Relaxed structures: RaAuSF

In RaAuSF, every S atom was replaced by O, Se or Te. Each began in the structure of RaAuSF, and the atoms and the lattice relaxed within its symmetry.

RaAuSF (P4/nmm), relaxed in r2SCAN (our DFT code):
{"group": "P4/nmm", "origin": 2, "cell": {"a": 4.354, "c": 9.368}, "sites": [["Au", "2a", 0.25, 0.75, 0], ["F", "2b", 0.25, 0.75, 0.5], ["Ra", "2c", 0.25, 0.25, 0.6731], ["S", "2c", 0.25, 0.25, 0.1698]]}

RaAuSF (P4/nmm), relaxed in LDA (our DFT code):
{"group": "P4/nmm", "origin": 2, "cell": {"a": 4.24, "c": 9.136}, "sites": [["Au", "2a", 0.25, 0.75, 0], ["F", "2b", 0.25, 0.75, 0.5], ["Ra", "2c", 0.25, 0.25, 0.6745], ["S", "2c", 0.25, 0.25, 0.1701]]}

RaAuSF (P4/nmm), relaxed in HSE12s (our DFT code):
{"group": "P4/nmm", "origin": 2, "cell": {"a": 4.34, "c": 9.405}, "sites": [["Au", "2a", 0.25, 0.75, 0], ["F", "2b", 0.25, 0.75, 0.5], ["Ra", "2c", 0.25, 0.25, 0.6719], ["S", "2c", 0.25, 0.25, 0.1684]]}

RaAuOF (P4/nmm), relaxed in PBEsol (VASP):
{"group": "P4/nmm", "origin": 2, "cell": {"a": 3.901, "c": 9.354}, "sites": [["Au", "2a", 0.25, 0.75, 0], ["F", "2b", 0.25, 0.75, 0.5], ["O", "2c", 0.25, 0.25, 0.1845], ["Ra", "2c", 0.25, 0.25, 0.6898]]}

RaAuOF (P4/nmm), relaxed in LDA (our DFT code):
{"group": "P4/nmm", "origin": 2, "cell": {"a": 3.847, "c": 9.259}, "sites": [["Au", "2a", 0.25, 0.75, 0], ["F", "2b", 0.25, 0.75, 0.5], ["O", "2c", 0.25, 0.25, 0.1848], ["Ra", "2c", 0.25, 0.25, 0.69]]}

RaAuOF (P4/nmm), relaxed in HSE06 (our DFT code):
{"group": "P4/nmm", "origin": 2, "cell": {"a": 3.972, "c": 9.348}, "sites": [["Au", "2a", 0.25, 0.75, 0], ["F", "2b", 0.25, 0.75, 0.5], ["O", "2c", 0.25, 0.25, 0.1792], ["Ra", "2c", 0.25, 0.25, 0.6893]]}

RaAuOF (P4/nmm), relaxed in HSE12s (our DFT code):
{"group": "P4/nmm", "origin": 2, "cell": {"a": 3.961, "c": 9.32}, "sites": [["Au", "2a", 0.25, 0.75, 0], ["F", "2b", 0.25, 0.75, 0.5], ["O", "2c", 0.25, 0.25, 0.178], ["Ra", "2c", 0.25, 0.25, 0.6891]]}

RaAuSeF (P4/nmm), relaxed in PBEsol (VASP):
{"group": "P4/nmm", "origin": 2, "cell": {"a": 4.418, "c": 9.222}, "sites": [["Au", "2a", 0.25, 0.75, 0], ["F", "2b", 0.25, 0.75, 0.5], ["Ra", "2c", 0.25, 0.25, 0.6692], ["Se", "2c", 0.25, 0.25, 0.1743]]}

RaAuSeF (P4/nmm), relaxed in LDA (our DFT code):
{"group": "P4/nmm", "origin": 2, "cell": {"a": 4.373, "c": 9.08}, "sites": [["Au", "2a", 0.25, 0.75, 0], ["F", "2b", 0.25, 0.75, 0.5], ["Ra", "2c", 0.25, 0.25, 0.6685], ["Se", "2c", 0.25, 0.25, 0.1758]]}

RaAuSeF (P4/nmm), relaxed in HSE12s (our DFT code):
{"group": "P4/nmm", "origin": 2, "cell": {"a": 4.46, "c": 9.451}, "sites": [["Au", "2a", 0.25, 0.75, 0], ["F", "2b", 0.25, 0.75, 0.5], ["Ra", "2c", 0.25, 0.25, 0.6655], ["Se", "2c", 0.25, 0.25, 0.1729]]}

RaAuTeF (P4/nmm), relaxed in PBEsol (VASP):
{"group": "P4/nmm", "origin": 2, "cell": {"a": 4.626, "c": 9.214}, "sites": [["Au", "2a", 0.25, 0.75, 0], ["F", "2b", 0.25, 0.75, 0.5], ["Ra", "2c", 0.25, 0.25, 0.6575], ["Te", "2c", 0.25, 0.25, 0.1777]]}

RaAuTeF (P4/nmm), relaxed in LDA (our DFT code):
{"group": "P4/nmm", "origin": 2, "cell": {"a": 4.588, "c": 9.028}, "sites": [["Au", "2a", 0.25, 0.75, 0], ["F", "2b", 0.25, 0.75, 0.5], ["Ra", "2c", 0.25, 0.25, 0.6564], ["Te", "2c", 0.25, 0.25, 0.1797]]}

RaAuTeF (P4/nmm), relaxed in HSE06 (our DFT code):
{"group": "P4/nmm", "origin": 2, "cell": {"a": 4.658, "c": 9.551}, "sites": [["Au", "2a", 0.25, 0.75, 0], ["F", "2b", 0.25, 0.75, 0.5], ["Ra", "2c", 0.25, 0.25, 0.6551], ["Te", "2c", 0.25, 0.25, 0.1751]]}

RaAuTeF (P4/nmm), relaxed in HSE12s (our DFT code):
{"group": "P4/nmm", "origin": 2, "cell": {"a": 4.65, "c": 9.58}, "sites": [["Au", "2a", 0.25, 0.75, 0], ["F", "2b", 0.25, 0.75, 0.5], ["Ra", "2c", 0.25, 0.25, 0.6534], ["Te", "2c", 0.25, 0.25, 0.1755]]}

RaAuSeF (P4/nmm), held on the lattice of RaAuSF, relaxed in r2SCAN (our DFT code):
{"group": "P4/nmm", "origin": 2, "cell": {"a": 4.354, "c": 9.37}, "sites": [["Au", "2a", 0.25, 0.75, 0], ["F", "2b", 0.25, 0.75, 0.5], ["Ra", "2c", 0.25, 0.25, 0.6683], ["Se", "2c", 0.25, 0.25, 0.1788]]}

RaAuSeF (P4/nmm), held on the lattice of RaAuSF, relaxed in PBEsol (VASP):
{"group": "P4/nmm", "origin": 2, "cell": {"a": 4.29, "c": 9.231}, "sites": [["Au", "2a", 0.25, 0.75, 0], ["F", "2b", 0.25, 0.75, 0.5], ["Ra", "2c", 0.25, 0.25, 0.6705], ["Se", "2c", 0.25, 0.25, 0.1792]]}

RaAuSeF (P4/nmm), held on the lattice of RaAuSF, relaxed in LDA (our DFT code):
{"group": "P4/nmm", "origin": 2, "cell": {"a": 4.239, "c": 9.14}, "sites": [["Au", "2a", 0.25, 0.75, 0], ["F", "2b", 0.25, 0.75, 0.5], ["Ra", "2c", 0.25, 0.25, 0.6697], ["Se", "2c", 0.25, 0.25, 0.1805]]}

RaAuSeF (P4/nmm), held on the lattice of RaAuSF, relaxed in HSE06 (our DFT code):
{"group": "P4/nmm", "origin": 2, "cell": {"a": 4.349, "c": 9.394}, "sites": [["Au", "2a", 0.25, 0.75, 0], ["F", "2b", 0.25, 0.75, 0.5], ["Ra", "2c", 0.25, 0.25, 0.6683], ["Se", "2c", 0.25, 0.25, 0.177]]}

RaAuSeF (P4/nmm), held on the lattice of RaAuSF, relaxed in HSE12s (our DFT code):
{"group": "P4/nmm", "origin": 2, "cell": {"a": 4.341, "c": 9.401}, "sites": [["Au", "2a", 0.25, 0.75, 0], ["F", "2b", 0.25, 0.75, 0.5], ["Ra", "2c", 0.25, 0.25, 0.6671], ["Se", "2c", 0.25, 0.25, 0.1773]]}
